Relaxed structures from a DFT study of a vacancy of O next to a vacancy of O in ZnO (P63mc)

They can include metastable forms and reference structures, such as a clean host or a free molecule. Learned potentials proposed many of the starting structures, and made any amorphous part.

A periodic cell (O68Zn70, charge +1, net moment 1 μB), relaxed in HSE06:
138
Lattice="0 11.2078 -5.2115 8.0885 -8.4059 -5.2115 -8.0885 -8.4059 -5.2115" pbc="T T T"
O 0.012 -9.358 -13.662
O 0.008 -3.739 -13.691
Zn 0.009 -7.482 -13.041
Zn -1.605 -4.669 -13.033
Zn 1.615 -4.672 -13.025
Zn -3.233 -1.87 -13.027
Zn 0.005 -1.871 -13.037
Zn 3.239 -1.86 -13.022
O 0 -13.089 -11.085
O -1.62 -10.277 -11.053
O 1.616 -10.288 -11.062
O -0.008 -7.478 -11.059
O 3.229 -7.475 -11.061
O -1.614 -4.671 -11.054
O 1.615 -4.671 -11.051
O 0.003 -1.869 -11.057
O -4.85 0.935 -11.056
O 1.62 0.935 -11.052
O 4.862 0.943 -11.062
O -3.279 -7.451 -10.999
O -3.238 -1.884 -11.046
O 3.238 -1.86 -11.045
O -1.615 0.93 -11.044
Zn 0.031 -14.956 -10.455
Zn 1.632 -12.154 -10.441
Zn -1.618 -12.144 -10.421
Zn 0.004 -9.345 -10.428
Zn -1.617 -6.537 -10.433
Zn 1.609 -6.541 -10.429
Zn -3.235 -3.751 -10.423
Zn 0.001 -3.734 -10.422
Zn 3.228 -3.73 -10.424
Zn -4.85 -0.934 -10.429
Zn -1.619 -0.944 -10.425
Zn 1.616 -0.931 -10.418
Zn 4.853 -0.922 -10.416
Zn -6.463 1.885 -10.446
Zn -3.231 1.871 -10.433
Zn 0.005 1.861 -10.412
Zn 3.239 1.867 -10.426
Zn 6.474 1.859 -10.408
O 1.622 -12.146 -8.464
O 3.242 -9.337 -8.452
O 4.852 -6.531 -8.455
O 6.477 -3.75 -8.452
O -4.855 -0.947 -8.451
O -6.471 1.874 -8.467
O -3.237 1.871 -8.45
O -1.617 -12.138 -8.446
O -3.239 -9.307 -8.438
O 0.001 -9.34 -8.448
O -1.645 -6.542 -8.445
O 1.603 -6.537 -8.447
O -6.456 -3.794 -8.448
O -3.289 -3.805 -8.438
O -0.011 -3.737 -8.442
O 3.231 -3.734 -8.442
O -1.637 -0.958 -8.439
O 1.614 -0.927 -8.432
O 4.854 -0.924 -8.432
O -0.002 1.861 -8.418
O 3.236 1.865 -8.444
O 6.466 1.861 -8.433
O -4.854 4.673 -8.44
O -1.617 4.683 -8.448
O 1.627 4.668 -8.431
O 4.852 4.662 -8.434
Zn -6.061 -7.401 -7.862
Zn -4.872 -4.844 -7.865
Zn -4.843 -10.277 -7.819
Zn -1.615 -10.267 -7.814
Zn 1.62 -10.278 -7.823
Zn 4.855 -10.28 -7.828
Zn -0.012 -7.476 -7.813
Zn 3.21 -7.473 -7.82
Zn -3.269 -7.435 -7.844
Zn -1.624 -4.669 -7.816
Zn 1.61 -4.669 -7.815
Zn 4.843 -4.662 -7.812
Zn -6.459 -1.893 -7.827
Zn -3.257 -1.915 -7.829
Zn -0.002 -1.87 -7.816
Zn 3.234 -1.866 -7.816
Zn 6.471 -1.859 -7.82
Zn -4.859 0.927 -7.833
Zn -1.634 0.914 -7.836
Zn 1.632 0.937 -7.808
Zn 4.842 0.943 -7.783
Zn -3.231 3.739 -7.819
Zn -0.003 3.746 -7.835
Zn 3.239 3.72 -7.793
Zn 1.619 6.544 -7.822
Zn -1.608 6.56 -7.827
O -6.437 -7.456 -5.928
O -3.243 -7.465 -5.87
O 6.485 -7.468 -5.857
O -4.854 -4.695 -5.886
O 0.001 -7.477 -5.831
O 3.244 -7.47 -5.843
O -1.613 -4.667 -5.838
O 1.618 -4.674 -5.834
O 4.857 -4.674 -5.837
O -3.238 -1.875 -5.847
O 0.01 -1.86 -5.832
O 3.235 -1.865 -5.832
O -1.615 0.937 -5.825
O 1.624 0.958 -5.795
O -3.24 3.74 -5.841
O -0.007 3.739 -5.828
O 3.232 3.688 -5.801
O -1.618 6.55 -5.843
O 1.621 6.53 -5.839
O 0.007 9.352 -5.84
Zn -0.008 1.878 -5.315
Zn -4.841 -6.532 -5.184
Zn -1.616 -6.536 -5.219
Zn 1.623 -6.542 -5.206
Zn 4.851 -6.535 -5.197
Zn -3.245 -3.747 -5.234
Zn 0.003 -3.734 -5.208
Zn 3.235 -3.739 -5.215
Zn -4.858 -0.938 -5.222
Zn -1.623 -0.949 -5.23
Zn 1.623 -0.934 -5.207
Zn 4.855 -0.935 -5.212
Zn -3.254 1.874 -5.23
Zn -1.634 4.687 -5.226
Zn 1.627 4.67 -5.223
Zn 0.006 7.478 -5.221
Zn 3.223 1.866 -5.048
O -3.235 -3.733 -3.251
O 0.014 -3.695 -3.226
O 3.239 -3.727 -3.233
O -1.597 -0.909 -3.243
O 1.652 -0.836 -3.22
Zn 0.037 -1.82 -2.602
Zn -1.716 0.895 -2.579
Zn -0.003 3.78 -2.608

A periodic cell (O68Zn70, charge +1, net moment 1 μB), relaxed in HSE06:
138
Lattice="0 11.2078 -5.2115 8.0885 -8.4059 -5.2115 -8.0885 -8.4059 -5.2115" pbc="T T T"
O 0.017 -9.307 -13.666
O 0.033 -3.78 -13.697
Zn -0.069 -7.504 -12.987
Zn -1.613 -4.662 -13.036
Zn 1.62 -4.67 -13.013
Zn -3.233 -1.868 -13.03
Zn 0.005 -1.891 -13.047
Zn 3.231 -1.889 -13.046
O -1.598 -10.299 -11.058
O 1.618 -10.294 -11.054
O -3.226 -7.478 -11.05
O 0.006 -7.474 -11.051
O 3.23 -7.474 -11.052
O -1.619 -4.663 -11.058
O 1.618 -4.684 -11.067
O -0.002 -1.879 -11.066
O 3.237 -1.878 -11.066
O 0.028 -13.157 -11.048
O -3.258 -1.84 -11.046
O -1.631 0.935 -11.05
O 1.618 0.93 -11.047
O 4.867 0.935 -11.049
O -4.919 1.01 -11.038
Zn -6.471 2.175 -10.743
Zn 0.132 -15.048 -10.479
Zn -1.591 -12.18 -10.433
Zn 1.617 -12.165 -10.427
Zn 0.005 -9.359 -10.411
Zn -1.626 -6.525 -10.415
Zn 1.619 -6.541 -10.402
Zn -3.243 -3.719 -10.433
Zn -0.004 -3.735 -10.416
Zn 3.241 -3.735 -10.416
Zn -4.879 -0.886 -10.444
Zn -1.616 -0.938 -10.428
Zn 1.618 -0.942 -10.429
Zn 4.852 -0.938 -10.428
Zn -3.242 1.872 -10.435
Zn -0.003 1.865 -10.426
Zn 3.238 1.866 -10.426
Zn 6.478 1.873 -10.435
O -1.606 -12.159 -8.452
O 1.618 -12.154 -8.45
O -4.871 -0.9 -8.454
O -4.883 4.629 -8.484
O -3.224 -9.346 -8.447
O 0.004 -9.342 -8.442
O 3.232 -9.343 -8.442
O -4.865 -6.548 -8.436
O -1.62 -6.538 -8.442
O 1.618 -6.54 -8.438
O 4.855 -6.537 -8.443
O -6.471 -3.731 -8.447
O -3.245 -3.735 -8.449
O 0.001 -3.736 -8.444
O 3.235 -3.736 -8.444
O 6.481 -3.736 -8.45
O -1.624 -0.936 -8.445
O 1.618 -0.938 -8.448
O 4.86 -0.936 -8.444
O -3.255 1.868 -8.449
O -0.004 1.866 -8.444
O 3.24 1.866 -8.444
O 6.491 1.868 -8.448
O -1.626 4.669 -8.446
O 1.618 4.668 -8.444
O 4.863 4.668 -8.446
Zn -4.837 -10.276 -7.833
Zn -1.609 -10.29 -7.821
Zn 1.618 -10.286 -7.814
Zn 4.845 -10.289 -7.821
Zn -3.231 -7.478 -7.822
Zn -0.002 -7.474 -7.808
Zn 3.238 -7.474 -7.809
Zn -4.856 -4.671 -7.821
Zn -1.621 -4.666 -7.818
Zn 1.618 -4.669 -7.806
Zn 4.856 -4.666 -7.819
Zn -6.47 -1.871 -7.819
Zn -3.241 -1.872 -7.828
Zn 0.001 -1.867 -7.811
Zn 3.234 -1.867 -7.811
Zn 6.476 -1.873 -7.828
Zn -4.789 0.907 -7.779
Zn -1.61 0.931 -7.819
Zn 1.618 0.931 -7.822
Zn 4.845 0.931 -7.819
Zn -3.239 3.744 -7.824
Zn -0.002 3.737 -7.822
Zn 3.238 3.737 -7.822
Zn -1.619 6.538 -7.819
Zn 1.618 6.534 -7.825
O -3.285 -7.467 -5.84
O -0.015 -7.471 -5.832
O 3.25 -7.471 -5.832
O 6.52 -7.467 -5.839
O -4.881 -4.75 -5.837
O -1.627 -4.673 -5.841
O 1.618 -4.672 -5.831
O 4.862 -4.673 -5.841
O -3.254 -1.893 -5.847
O 0 -1.867 -5.827
O 3.236 -1.867 -5.827
O -1.626 0.927 -5.839
O 1.618 0.93 -5.837
O -3.233 3.743 -5.846
O 0 3.734 -5.839
O 3.237 3.734 -5.838
O 1.618 6.548 -5.843
O -1.595 6.565 -5.835
O 0.066 9.415 -5.826
Zn -4.983 -6.64 -5.265
Zn -1.644 -6.54 -5.216
Zn 1.618 -6.545 -5.213
Zn 4.88 -6.54 -5.217
Zn -3.262 -3.773 -5.221
Zn -0.006 -3.743 -5.213
Zn 3.242 -3.743 -5.214
Zn -4.858 -0.953 -5.201
Zn -1.634 -0.949 -5.219
Zn 1.618 -0.932 -5.203
Zn 4.87 -0.949 -5.22
Zn -3.226 1.88 -5.205
Zn -0.001 1.864 -5.221
Zn 3.237 1.864 -5.22
Zn -1.609 4.686 -5.222
Zn 1.618 4.675 -5.221
Zn 0.026 7.519 -5.233
O -3.246 -3.752 -3.241
O -0.001 -3.73 -3.228
O 3.237 -3.731 -3.228
O -1.628 -0.939 -3.235
O 1.618 -0.906 -3.195
O 0.012 1.858 -3.226
Zn -0.016 -1.87 -2.622
Zn -1.621 0.928 -2.61
Zn 1.617 0.962 -2.588
Zn 0.003 3.735 -2.609
